Relaxed structures from a DFT study of interstitial H near the interface of HfO2/SiO2 on Si(001)

They can include metastable forms and reference structures, such as a clean host or a free molecule. Learned potentials proposed many of the starting structures, and made any amorphous part.

A periodic cell (H5Hf33O130Si122, charge -1), relaxed in r2SCAN:
290
Lattice="10.8885 0 0 0 10.8885 0 1.0762 -0.3654 37.9438" pbc="T T T"
O 2.855 2.73 0.111
O 8.319 8.112 0.164
Si 4.034 3.855 0.277
Si 9.462 9.269 0.251
Si 1.594 1.734 0.408
Si 2.005 7.048 0.365
Si 4.102 9.385 0.402
Si 7.201 6.974 0.484
Si 7.511 1.799 0.557
Si 9.181 3.579 0.59
Si 0.243 8.147 1.527
Si 2.826 0.049 1.598
Si 5.674 2.78 1.639
Si 8.484 0.02 1.7
Si 3.029 5.463 1.707
Si 5.633 8.196 1.728
Si 0.102 2.767 1.839
Si 8.309 5.386 1.782
Si 4.271 1.377 2.962
Si 9.786 6.795 2.983
Si 1.529 9.529 2.986
Si 7.034 9.574 3.033
Si 6.927 4.103 3.145
Si 1.561 4.159 3.059
Si 4.344 6.803 3.116
Si 9.784 1.295 3.18
Si 5.629 0.027 4.371
Si 2.927 2.737 4.363
Si 8.348 2.705 4.429
Si 0.214 5.491 4.429
Si 2.912 8.187 4.375
Si 8.406 8.169 4.353
Si 5.645 5.465 4.522
Si 0.254 10.834 4.48
Si 1.605 1.369 5.773
Si 6.978 1.363 5.773
Si 4.248 4.079 5.792
Si 9.732 4.091 5.764
Si 1.567 6.845 5.774
Si 7.063 6.836 5.786
Si 4.287 9.541 5.752
Si 9.73 9.5 5.788
Si 2.949 0.017 7.147
Si 8.356 -0.002 7.111
Si 0.212 2.722 7.117
Si 5.632 2.728 7.132
Si 2.906 5.467 7.128
Si 5.669 8.187 7.12
Si 8.394 5.453 7.152
Si 0.202 8.161 7.154
Si 4.307 1.375 8.519
Si 9.714 1.365 8.47
Si 1.554 4.104 8.484
Si 6.996 4.088 8.485
Si 4.302 6.808 8.473
Si 9.745 6.809 8.532
Si 1.567 9.532 8.489
Si 7.023 9.541 8.501
Si 11.053 -0.02 9.823
Si 8.347 2.724 9.844
Si 2.944 2.774 9.839
Si 2.963 8.181 9.831
Si 5.677 0.012 9.866
Si 5.646 5.447 9.855
Si 11.096 5.435 9.878
Si 8.371 8.178 9.879
Si 1.546 1.377 11.087
Si 9.666 4.108 11.209
Si 1.618 6.806 11.182
Si 6.981 6.818 11.22
Si 4.335 9.526 11.209
Si 7.028 1.353 11.255
Si 4.313 4.1 11.266
Si 9.722 9.533 11.268
Si 2.925 0.053 12.427
Si 11.035 2.665 12.435
Si 11.139 8.126 12.539
Si 5.662 2.702 12.631
Si 2.975 5.511 12.614
Si 8.335 5.502 12.607
Si 5.692 8.193 12.638
Si 8.316 -0.034 12.675
Si 1.498 4.063 13.71
Si 1.621 9.568 13.784
Si 4.254 1.301 13.92
Si 9.776 1.311 13.927
Si 6.991 4.094 13.994
Si 9.699 6.923 13.954
Si 4.284 6.918 14.062
Si 7.059 9.444 14.159
Si 2.551 2.474 15.04
Si 10.889 5.235 15.047
Si 0.435 0.077 15.226
Si 8.722 2.976 15.161
Si 3.3 8.776 15.222
Si 5.13 10.393 15.203
Si 5.838 5.688 15.331
Si 9.118 8.791 15.367
O 1.488 1.348 15.526
O 9.821 4.106 15.661
O 7.208 6.444 15.816
H 0.818 5.808 16.146
O 3.006 3.269 16.397
O 8.168 2.211 16.508
H 7.24 7.129 16.492
H 5.37 -0.052 16.611
O 5.023 5.368 16.726
O 2.57 8.655 16.731
O 11.348 10.361 16.78
O 8.96 8.169 16.987
Si 1.393 9.348 17.623
Si 2.555 3.328 17.939
O 6.438 3.53 17.914
Si 7.844 2.729 17.995
O 10.042 5.934 17.998
O 1.039 3.936 18.09
Si 5.258 4.613 18.122
Si 9.843 7.537 18.189
O 11.314 8.213 18.271
O 9.19 3.501 18.514
O 2.659 1.84 18.552
O 3.784 4.151 18.65
Si 10.485 4.505 18.628
O 2.092 10.157 18.853
O 7.468 1.509 18.972
O 5.893 5.556 19.293
Si 2.106 0.723 19.557
O 9.045 7.754 19.634
O 0.588 1.218 19.904
O 6.665 10.087 19.993
O 10.713 4.748 20.212
Si 7.534 0.563 20.257
O 9.124 0.256 20.472
Si 6.362 5.189 20.799
O 2.975 0.64 20.918
Si 10.401 1.025 21.061
O 7.813 4.551 21.095
Si 9.206 7.995 21.223
Hf 5.997 8.809 21.306
O 5.272 4.156 21.456
O 6.358 6.665 21.503
O 10.352 8.97 21.629
O 7.069 1.23 21.65
O 3.253 5.776 21.676
Hf 9.714 4.47 21.809
O 10.041 2.42 21.897
O 4.144 8.253 21.91
O 7.85 8.561 22.045
O 9.329 6.585 22.085
O 2.829 3.17 22.205
Si 3.88 4.382 22.209
O 1.544 7.71 22.168
O 11.054 0.293 22.357
Si 3.009 7.201 22.382
O 5.408 10.282 22.584
Hf 3.144 1.057 22.822
Hf 0.692 9.251 23.143
O 11.279 4.82 23.15
Hf 7.576 6.635 23.314
O 2.587 9.971 23.308
Hf 6.575 0.866 23.534
O 4.904 1.98 23.598
O 1.579 1.83 23.762
O 6.46 5.017 23.829
O 3.835 4.621 23.867
Hf 10.429 1.557 23.957
O 8.402 1.999 24.007
O 8.85 4.874 23.957
O 5.879 7.622 24.044
O 3.34 7.22 24.059
Hf 4.442 9.201 24.123
Hf 1.837 3.845 24.181
Hf 10.419 6.045 24.727
O 11.45 7.844 24.675
O 10.623 10.62 24.745
O 8.713 7.457 24.782
O 6.215 10.162 24.899
Hf 7.501 3.621 25.015
Hf 5.038 5.941 24.992
O 3.714 0.36 25.07
O 10.987 3.09 25.27
O 1.369 5.498 25.47
O 6.58 1.684 25.556
Hf 4.542 2.217 25.734
O 2.713 3.025 25.91
O 5.587 4.028 25.944
Hf 2.15 7.331 26.012
O 3.712 8.787 26.032
O 6.69 6.289 26.336
O 3.752 6.036 26.514
O 8.597 9.778 26.525
O 9.778 6.007 26.606
Hf 6.816 -0.23 26.758
Hf 8.292 7.595 26.777
Hf 10.516 10.43 26.793
O 1.449 0.786 26.855
O 7.991 3.77 26.912
O 1.277 9.133 26.873
Hf 3.018 10.487 26.905
O 9.917 1.461 27.043
Hf 0.932 2.725 27.158
O 4.689 0.901 27.362
O 6.483 8.833 27.561
Hf 6.503 4.925 27.896
O 9.97 7.956 28.017
O 1.939 6.915 28.074
O 7.262 1.143 28.2
O 10.384 3.926 28.205
O 2.231 3.804 28.323
Hf 8.87 2.508 28.382
O 4.896 3.677 28.458
Hf 3.372 5.482 28.495
O 8.018 6.182 28.551
Hf 9.949 5.867 28.747
O 5.216 6.399 28.853
O 2.769 9.731 28.869
O 10.612 10.343 28.879
Hf 0.829 8.523 28.979
Hf 5.591 1.886 29.21
O 0.917 1.878 29.35
O 7.291 3.48 29.408
Hf 5.754 8.34 29.388
O 5.403 10.5 29.672
O 3.718 1.518 29.897
O 11.061 6.947 30.111
Hf 2.348 2.981 30.201
O 9.273 1.893 30.276
O 2.898 5.122 30.382
O 7.369 8.212 30.366
Hf 3.597 10.375 30.525
Hf 10.892 0.5 30.587
O 9.528 4.676 30.738
O 4.394 8.481 30.889
O 0.915 9.371 30.887
O 5.84 2.513 31.239
Hf 7.92 3.255 31.397
O 1.934 0.866 31.605
O 1.044 3.697 31.652
Si 7.701 8.41 31.935
Si 10.566 4.513 31.957
O 3.491 3.388 32.071
O 7.061 4.939 32.07
Hf 11.155 7.877 32.139
O 9.162 7.85 32.193
O 9.87 0.099 32.275
O 2.384 7.22 32.255
O 7.452 9.959 32.306
Si 4.82 2.606 32.514
Hf 2.503 5.192 32.461
O 7.797 1.712 32.621
O 11.225 5.823 32.62
O 3.197 9.844 32.699
O 6.491 7.598 32.754
Si 8.397 0.253 32.919
O 4.248 1.12 32.877
O 4.714 5.952 32.94
Si 2.733 0.482 32.994
Hf 4.044 7.96 32.959
O 9.745 3.6 33.057
Si 6.363 5.945 33.09
O 5.431 3.321 33.844
O 11.181 8.729 33.925
O 1.909 0.782 34.312
O 2.428 5.206 34.418
O 8.247 0.071 34.54
O 7.173 5.84 34.501
Si 9.967 3.444 34.723
O 3.4 7.623 34.81
O 11.494 2.888 35.053
O 8.769 2.516 35.241
O 9.243 7.471 35.225
O 3.472 2.545 35.312
O 9.624 4.92 35.27
Si 1.942 1.962 35.439
Si 5.099 2.802 35.375
Si 2.428 6.458 35.441
Si 10.739 8.145 35.357
O 6.182 1.57 35.511
Si 8.471 6.066 35.469
Si 7.796 1.246 35.556
O 11.806 6.983 35.713
O 5.43 3.811 36.609
O 10.796 9.229 36.592
O 1.851 1.272 36.899
O 2.854 5.89 36.899
O 8.149 0.785 37.049
O 7.851 5.998 36.965
H 5.826 9.59 37.131
H 10.736 3.63 37.198
O 4.099 7.882 37.858

A periodic cell (H5Hf33O130Si122, net moment 1 μB), relaxed in r2SCAN:
290
Lattice="10.8885 0 0 0 10.8885 0 1.0762 -0.3654 37.9438" pbc="T T T"
O 2.861 2.742 0.141
O 8.325 8.125 0.194
Si 4.042 3.867 0.283
Si 9.47 9.28 0.258
Si 1.599 1.746 0.416
Si 2.012 7.06 0.371
Si 4.111 9.4 0.416
Si 7.208 6.983 0.493
Si 7.52 1.811 0.564
Si 9.191 3.593 0.601
Si 0.251 8.16 1.54
Si 2.834 0.065 1.613
Si 8.494 0.033 1.711
Si 5.684 2.793 1.651
Si 3.038 5.476 1.717
Si 5.641 8.209 1.741
Si 8.316 5.397 1.796
Si 0.11 2.779 1.853
Si 4.28 1.391 2.977
Si 9.793 6.808 2.998
Si 1.538 9.543 2.999
Si 7.043 9.587 3.046
Si 1.57 4.172 3.07
Si 4.35 6.818 3.128
Si 9.792 1.308 3.193
Si 6.935 4.116 3.159
Si 5.639 0.041 4.386
Si 8.358 2.719 4.443
Si 2.937 2.753 4.378
Si 0.224 5.504 4.443
Si 2.921 8.203 4.389
Si 8.412 8.181 4.371
Si 0.265 -0.038 4.496
Si 5.653 5.481 4.535
Si 1.615 1.387 5.793
Si 6.99 1.376 5.788
Si 4.259 4.096 5.806
Si 9.743 4.104 5.779
Si 1.577 6.859 5.789
Si 7.065 6.851 5.808
Si 9.743 9.512 5.8
Si 4.294 9.557 5.769
Si 8.37 0.01 7.124
Si 0.223 2.742 7.141
Si 5.646 2.747 7.144
Si 2.92 5.486 7.144
Si 5.67 8.204 7.147
Si 2.96 0.034 7.166
Si 8.4 5.464 7.167
Si 0.212 8.173 7.171
Si 4.324 1.398 8.533
Si 9.724 1.375 8.489
Si 1.57 4.131 8.504
Si 7.009 4.1 8.507
Si 4.304 6.822 8.507
Si 9.748 6.821 8.546
Si 1.578 9.544 8.506
Si 7.036 9.56 8.518
Si 11.065 -0.009 9.842
Si 5.702 0.044 9.88
Si 8.354 2.725 9.865
Si 2.969 2.804 9.851
Si 5.664 5.461 9.881
Si 11.1 5.457 9.897
Si 2.956 8.196 9.867
Si 8.373 8.186 9.896
Si 1.576 1.394 11.082
Si 9.693 4.093 11.216
Si 1.583 6.838 11.228
Si 4.363 9.552 11.207
Si 7.038 1.377 11.304
Si 4.332 4.128 11.297
Si 6.995 6.83 11.258
Si 9.714 9.546 11.284
Si 2.98 0.104 12.412
Si 11.077 2.665 12.442
Si 2.968 5.54 12.608
Si 8.377 5.488 12.609
Si 11.115 8.187 12.606
Si 8.335 -0.026 12.704
Si 5.684 2.733 12.69
Si 5.679 8.207 12.651
Si 1.548 4.057 13.709
Si 1.677 9.632 13.756
Si 9.813 1.312 13.923
Si 4.281 1.324 13.957
Si 9.746 6.832 13.984
Si 7.022 4.188 14.064
Si 4.207 6.979 14.051
Si 7.004 9.513 14.168
Si 2.622 2.532 15.079
Si 10.974 5.185 15.09
Si 0.568 0.193 15.172
Si 8.788 2.95 15.192
Si 3.268 8.814 15.237
Si 5.786 5.836 15.301
Si 5.097 10.419 15.268
Si 8.219 7.877 15.478
O 1.565 1.407 15.627
H 7.525 4.356 15.586
O 9.924 4.039 15.686
O 6.986 6.849 15.76
H 0.879 5.805 16.174
O 3.047 3.352 16.417
O 8.178 2.178 16.499
O 11.191 10.257 16.57
H 5.377 -0.032 16.666
O 5.109 5.404 16.718
O 2.48 8.661 16.702
O 8.882 8.111 16.971
Si 1.271 9.371 17.546
O 6.442 3.516 17.892
Si 7.846 2.711 17.996
Si 2.578 3.398 17.965
O 10.017 5.924 17.98
O 1.053 3.988 18.086
Si 5.305 4.644 18.121
Si 9.771 7.513 18.201
O 11.209 8.256 18.231
O 9.201 3.486 18.485
O 2.67 1.911 18.571
O 3.814 4.228 18.645
Si 10.481 4.505 18.64
O 1.95 10.272 18.707
O 7.46 1.491 18.959
O 5.958 5.562 19.287
Si 2.058 0.777 19.53
O 8.998 7.744 19.638
O 11.446 1.299 19.896
O 6.664 10.077 19.989
O 10.697 4.756 20.213
Si 7.53 0.552 20.259
O 9.124 0.264 20.456
Si 6.382 5.191 20.809
O 2.925 0.6 20.878
Si 10.386 1.046 21.064
O 7.823 4.536 21.096
Si 9.192 8 21.232
Hf 5.993 8.807 21.318
O 5.274 4.165 21.44
O 6.375 6.667 21.507
O 7.065 1.227 21.644
O 10.359 8.966 21.595
O 3.245 5.769 21.669
Hf 9.712 4.476 21.834
O 10.027 2.43 21.909
O 4.14 8.242 21.885
O 9.319 6.591 22.086
O 7.851 8.577 22.06
O 2.84 3.156 22.174
Si 3.88 4.377 22.198
O 1.542 7.708 22.157
O 11.046 0.294 22.343
Si 3.006 7.197 22.376
O 5.389 10.287 22.58
Hf 3.139 1.048 22.792
Hf 0.687 9.246 23.131
O 11.287 4.827 23.15
Hf 7.575 6.645 23.335
O 2.58 9.967 23.292
Hf 6.572 0.863 23.535
O 4.894 1.969 23.585
O 1.585 1.826 23.744
O 6.462 5.019 23.825
O 3.834 4.612 23.856
Hf 10.429 1.552 23.965
O 8.402 1.992 24.009
O 8.853 4.875 23.956
O 5.873 7.626 24.04
O 3.34 7.219 24.051
Hf 4.432 9.206 24.13
Hf 1.839 3.841 24.181
Hf 10.422 6.045 24.738
O 11.454 7.841 24.666
O 10.629 10.614 24.739
O 8.721 7.462 24.791
O 6.214 10.16 24.895
Hf 7.496 3.617 25.017
Hf 5.033 5.935 24.989
O 3.709 0.348 25.063
O 10.992 3.085 25.265
O 6.573 1.684 25.547
O 1.372 5.493 25.472
Hf 4.534 2.21 25.724
O 2.71 3.023 25.907
O 5.58 4.023 25.936
Hf 2.15 7.329 26.015
O 3.709 8.784 26.033
O 6.691 6.285 26.329
O 3.752 6.034 26.513
O 8.597 9.78 26.525
O 9.782 6.007 26.613
Hf 6.814 -0.232 26.759
Hf 8.291 7.597 26.787
Hf 10.515 10.431 26.795
O 1.449 0.787 26.855
O 7.988 3.769 26.91
O 1.275 9.132 26.873
Hf 3.014 10.485 26.908
O 9.917 1.464 27.038
Hf 0.932 2.727 27.164
O 4.683 0.904 27.357
O 6.487 8.831 27.562
Hf 6.502 4.928 27.897
O 9.967 7.957 28.023
O 1.937 6.915 28.075
O 7.258 1.145 28.194
O 10.382 3.925 28.207
O 2.233 3.803 28.326
Hf 8.869 2.506 28.382
O 4.898 3.682 28.462
Hf 3.373 5.484 28.499
O 8.016 6.184 28.553
Hf 9.949 5.867 28.755
O 5.217 6.403 28.852
O 2.767 9.731 28.87
O 10.613 10.345 28.879
Hf 0.828 8.524 28.981
Hf 5.59 1.89 29.209
O 0.918 1.88 29.353
O 7.292 3.482 29.409
Hf 5.758 8.343 29.393
O 5.401 10.5 29.666
O 3.72 1.52 29.902
O 11.061 6.949 30.117
Hf 2.349 2.983 30.207
O 9.27 1.891 30.277
O 2.897 5.126 30.386
O 7.373 8.219 30.374
Hf 3.596 10.376 30.526
Hf 10.892 0.502 30.589
O 9.531 4.676 30.746
O 4.398 8.485 30.895
O 0.918 9.374 30.889
O 5.845 2.512 31.243
Hf 7.921 3.257 31.399
O 1.936 0.871 31.611
O 1.049 3.701 31.661
Si 7.705 8.417 31.943
Si 10.57 4.517 31.965
O 3.498 3.394 32.075
O 7.066 4.939 32.082
Hf 11.159 7.881 32.143
O 9.166 7.856 32.203
O 9.875 0.104 32.281
O 2.389 7.225 32.263
O 7.456 9.965 32.318
Si 4.825 2.609 32.518
Hf 2.509 5.197 32.466
O 7.804 1.72 32.633
O 11.229 5.828 32.627
O 3.2 9.849 32.704
O 6.496 7.602 32.761
Si 8.402 0.259 32.927
O 4.251 1.127 32.889
O 4.718 5.956 32.95
Si 2.737 0.487 32.999
Hf 4.049 7.965 32.962
O 9.754 3.606 33.07
Si 6.369 5.949 33.098
O 5.435 3.324 33.852
O 11.189 8.731 33.934
O 1.917 0.79 34.321
O 2.43 5.212 34.428
O 7.179 5.847 34.513
O 8.257 0.079 34.551
Si 9.975 3.452 34.731
O 3.407 7.632 34.82
O 11.5 2.895 35.074
O 9.25 7.479 35.245
O 8.779 2.525 35.26
O 3.48 2.55 35.333
O 9.631 4.926 35.285
Si 1.948 1.968 35.447
Si 5.107 2.807 35.38
Si 2.435 6.467 35.446
Si 10.747 8.15 35.365
O 6.192 1.579 35.528
Si 8.478 6.072 35.477
Si 7.806 1.254 35.563
O 11.815 6.993 35.735
O 5.436 3.817 36.621
O 10.802 9.236 36.605
O 1.858 1.281 36.913
O 2.865 5.902 36.91
O 7.859 6.006 36.979
O 8.155 0.795 37.063
H 10.754 3.652 37.216
H 5.836 9.608 37.15
O 4.106 7.899 37.881

A periodic cell (H5Hf33O130Si122, charge -1), relaxed in r2SCAN:
290
Lattice="10.8885 0 0 0 10.8885 0 1.0762 -0.3654 37.9438" pbc="T T T"
O 2.857 2.746 0.113
O 8.321 8.129 0.163
Si 9.467 9.282 0.242
Si 4.039 3.869 0.269
Si 1.599 1.748 0.406
Si 2.009 7.062 0.361
Si 4.106 9.4 0.399
Si 7.206 6.987 0.479
Si 7.517 1.812 0.553
Si 9.188 3.595 0.586
Si 0.248 8.164 1.524
Si 2.834 0.067 1.598
Si 5.68 2.797 1.635
Si 8.494 0.036 1.697
Si 3.038 5.48 1.703
Si 5.639 8.213 1.725
Si 0.109 2.785 1.838
Si 8.317 5.403 1.778
Si 4.277 1.397 2.961
Si 9.791 6.814 2.983
Si 1.534 9.55 2.983
Si 7.04 9.592 3.03
Si 6.932 4.123 3.14
Si 1.569 4.179 3.056
Si 4.349 6.823 3.114
Si 9.79 1.315 3.179
Si 5.637 0.048 4.37
Si 8.353 2.729 4.426
Si 2.935 2.76 4.363
Si 0.224 5.512 4.427
Si 2.918 8.21 4.372
Si 8.41 8.188 4.355
Si 0.263 -0.03 4.48
Si 5.653 5.487 4.519
Si 1.613 1.394 5.776
Si 6.986 1.388 5.771
Si 4.258 4.104 5.79
Si 9.739 4.115 5.76
Si 1.574 6.87 5.773
Si 7.064 6.858 5.791
Si 9.74 9.522 5.785
Si 4.29 9.566 5.751
Si 8.367 0.023 7.104
Si 0.216 2.749 7.119
Si 5.641 2.754 7.132
Si 2.917 5.496 7.124
Si 5.668 8.214 7.125
Si 2.958 0.043 7.15
Si 8.404 5.478 7.151
Si 0.211 8.186 7.157
Si 4.316 1.405 8.521
Si 9.724 1.382 8.473
Si 1.561 4.141 8.476
Si 7.014 4.108 8.484
Si 4.301 6.835 8.485
Si 9.746 6.84 8.536
Si 1.575 9.559 8.495
Si 7.031 9.573 8.492
Si 11.063 0.003 9.839
Si 8.357 2.733 9.847
Si 2.943 2.809 9.827
Si 5.67 5.477 9.846
Si 5.701 0.048 9.863
Si 11.1 5.466 9.876
Si 2.954 8.207 9.851
Si 8.374 8.221 9.879
Si 1.547 1.422 11.089
Si 4.328 4.13 11.235
Si 9.7 4.103 11.196
Si 1.584 6.847 11.21
Si 7.002 6.853 11.22
Si 4.357 9.562 11.199
Si 7.045 1.373 11.279
Si 9.704 9.577 11.292
Si 2.961 0.114 12.397
Si 11.031 2.668 12.479
Si 5.68 2.753 12.614
Si 2.996 5.548 12.567
Si 8.351 5.485 12.562
Si 5.688 8.21 12.638
Si 11.102 8.184 12.59
Si 8.375 0.049 12.739
Si 1.573 4.074 13.66
Si 1.634 9.658 13.741
Si 4.292 1.342 13.915
Si 7.015 4.14 13.971
Si 9.744 6.801 13.963
Si 4.242 6.946 14.049
Si 9.685 1.502 14.06
Si 7.022 9.529 14.141
Si 2.627 2.541 15.044
Si 0.498 0.256 15.142
Si 11.048 5.202 15.083
Si 3.26 8.815 15.193
Si 5.098 10.425 15.223
Si 5.852 5.762 15.271
Si 8.225 7.868 15.449
Si 8.628 3.272 15.474
O 1.587 1.402 15.587
O 10.139 3.986 15.72
O 6.994 6.841 15.727
H 0.968 5.9 16.116
O 3.04 3.353 16.396
H 8.009 4.362 16.411
O 11.182 10.289 16.549
H 5.357 -0.03 16.628
O 8.2 2.059 16.554
O 5.179 5.325 16.695
O 2.475 8.68 16.667
O 8.876 8.1 16.957
Si 1.262 9.39 17.501
Si 2.573 3.402 17.941
Si 7.836 2.689 18
O 6.353 3.373 18.018
O 10.034 5.922 17.971
O 1.05 3.976 18.089
Si 5.306 4.591 18.113
Si 9.78 7.509 18.173
O 11.207 8.272 18.202
O 9.191 3.468 18.546
O 2.681 1.918 18.563
O 3.789 4.254 18.628
Si 10.471 4.49 18.616
O 1.951 10.272 18.68
O 7.526 1.462 19.001
O 5.971 5.533 19.268
Si 2.063 0.773 19.497
O 9.021 7.732 19.632
O 11.449 1.288 19.881
O 6.682 10.046 19.999
O 10.705 4.758 20.198
Si 7.56 0.517 20.27
O 9.146 0.201 20.508
Si 6.378 5.161 20.787
O 2.926 0.588 20.856
Si 10.408 1.017 21.056
O 7.819 4.523 21.122
Si 9.201 7.973 21.223
Hf 5.998 8.773 21.304
O 5.27 4.136 21.427
O 6.36 6.634 21.498
O 10.35 8.946 21.627
O 7.086 1.187 21.66
O 3.243 5.747 21.667
Hf 9.724 4.452 21.8
O 10.039 2.399 21.908
O 4.141 8.221 21.897
O 9.333 6.563 22.084
O 7.849 8.531 22.053
O 2.832 3.137 22.165
Si 3.879 4.352 22.184
O 1.543 7.687 22.159
O 11.102 0.281 22.332
Si 3.006 7.173 22.374
O 5.4 10.252 22.576
Hf 3.132 1.024 22.763
O 11.286 4.8 23.144
Hf 0.696 9.23 23.131
Hf 7.576 6.6 23.308
O 2.594 9.947 23.289
Hf 6.571 0.831 23.529
O 4.889 1.936 23.572
O 1.599 1.808 23.754
O 3.837 4.581 23.847
O 6.46 4.982 23.824
Hf 10.438 1.537 23.945
O 8.409 1.964 24.016
O 8.853 4.849 23.957
O 5.875 7.589 24.034
O 3.337 7.19 24.051
Hf 4.44 9.175 24.118
Hf 1.842 3.821 24.171
Hf 10.421 6.025 24.718
O 11.454 7.823 24.667
O 10.629 10.597 24.728
O 8.712 7.433 24.775
O 6.216 10.127 24.894
Hf 7.503 3.591 25.008
Hf 5.034 5.908 24.982
O 3.715 0.323 25.07
O 10.992 3.062 25.259
O 6.57 1.658 25.542
O 1.368 5.472 25.464
Hf 4.531 2.187 25.705
O 2.711 3.008 25.907
O 5.583 3.998 25.941
Hf 2.149 7.306 26.006
O 3.709 8.759 26.028
O 6.686 6.268 26.327
O 3.751 6.008 26.507
O 8.6 9.76 26.515
O 9.781 5.989 26.599
Hf 6.819 -0.249 26.748
Hf 8.291 7.574 26.767
Hf 10.518 10.413 26.782
O 1.451 0.767 26.851
O 7.99 3.749 26.905
O 1.277 9.114 26.867
Hf 3.019 10.465 26.898
O 9.919 1.443 27.037
Hf 0.935 2.707 27.152
O 4.681 0.895 27.356
O 6.486 8.817 27.555
Hf 6.501 4.908 27.887
O 9.969 7.938 28.01
O 1.936 6.896 28.068
O 7.259 1.127 28.189
O 10.383 3.908 28.198
O 2.229 3.788 28.321
Hf 8.87 2.49 28.373
O 4.893 3.674 28.469
Hf 3.375 5.465 28.491
O 8.018 6.164 28.543
Hf 9.95 5.851 28.738
O 5.217 6.389 28.847
O 2.768 9.71 28.866
O 10.612 10.327 28.87
Hf 0.828 8.506 28.97
Hf 5.587 1.874 29.197
O 0.918 1.861 29.348
O 7.291 3.463 29.4
Hf 5.757 8.328 29.382
O 5.4 10.486 29.662
O 3.718 1.504 29.897
O 11.059 6.934 30.107
Hf 2.348 2.967 30.198
O 9.271 1.876 30.269
O 2.894 5.112 30.38
O 7.373 8.205 30.362
Hf 3.595 10.36 30.518
Hf 10.891 0.485 30.579
O 9.53 4.66 30.733
O 4.398 8.47 30.887
O 0.916 9.358 30.88
O 5.842 2.498 31.234
Hf 7.919 3.241 31.387
O 1.934 0.853 31.603
O 1.046 3.683 31.652
Si 7.704 8.402 31.931
Si 10.568 4.501 31.952
O 3.494 3.378 32.068
O 7.064 4.926 32.067
Hf 11.157 7.864 32.131
O 9.164 7.839 32.192
O 9.873 0.089 32.273
O 2.387 7.209 32.252
O 7.455 9.948 32.309
Si 4.823 2.595 32.508
Hf 2.505 5.181 32.457
O 7.8 1.704 32.62
O 11.227 5.811 32.615
O 6.494 7.587 32.749
O 3.2 9.834 32.696
Si 8.4 0.245 32.918
O 4.25 1.112 32.879
O 4.717 5.941 32.939
Si 2.736 0.472 32.991
Hf 4.048 7.95 32.951
O 9.748 3.593 33.057
Si 6.368 5.934 33.086
O 5.436 3.312 33.838
O 11.187 8.722 33.917
O 1.915 0.776 34.312
O 2.429 5.203 34.418
O 8.252 0.068 34.541
O 7.179 5.834 34.498
Si 9.972 3.441 34.72
O 3.405 7.621 34.807
O 11.498 2.884 35.053
O 8.773 2.516 35.243
O 9.248 7.47 35.224
O 3.477 2.542 35.312
O 9.63 4.918 35.269
Si 1.946 1.959 35.435
Si 5.104 2.8 35.369
Si 2.432 6.459 35.437
Si 10.744 8.145 35.351
O 6.187 1.57 35.514
Si 8.477 6.064 35.465
Si 7.801 1.245 35.554
O 11.811 6.984 35.716
O 5.434 3.815 36.601
O 10.801 9.234 36.583
O 1.856 1.276 36.9
O 2.861 5.898 36.899
O 7.858 6.004 36.963
O 8.154 0.789 37.051
H 5.829 9.606 37.129
H 10.746 3.647 37.197
O 4.102 7.899 37.858
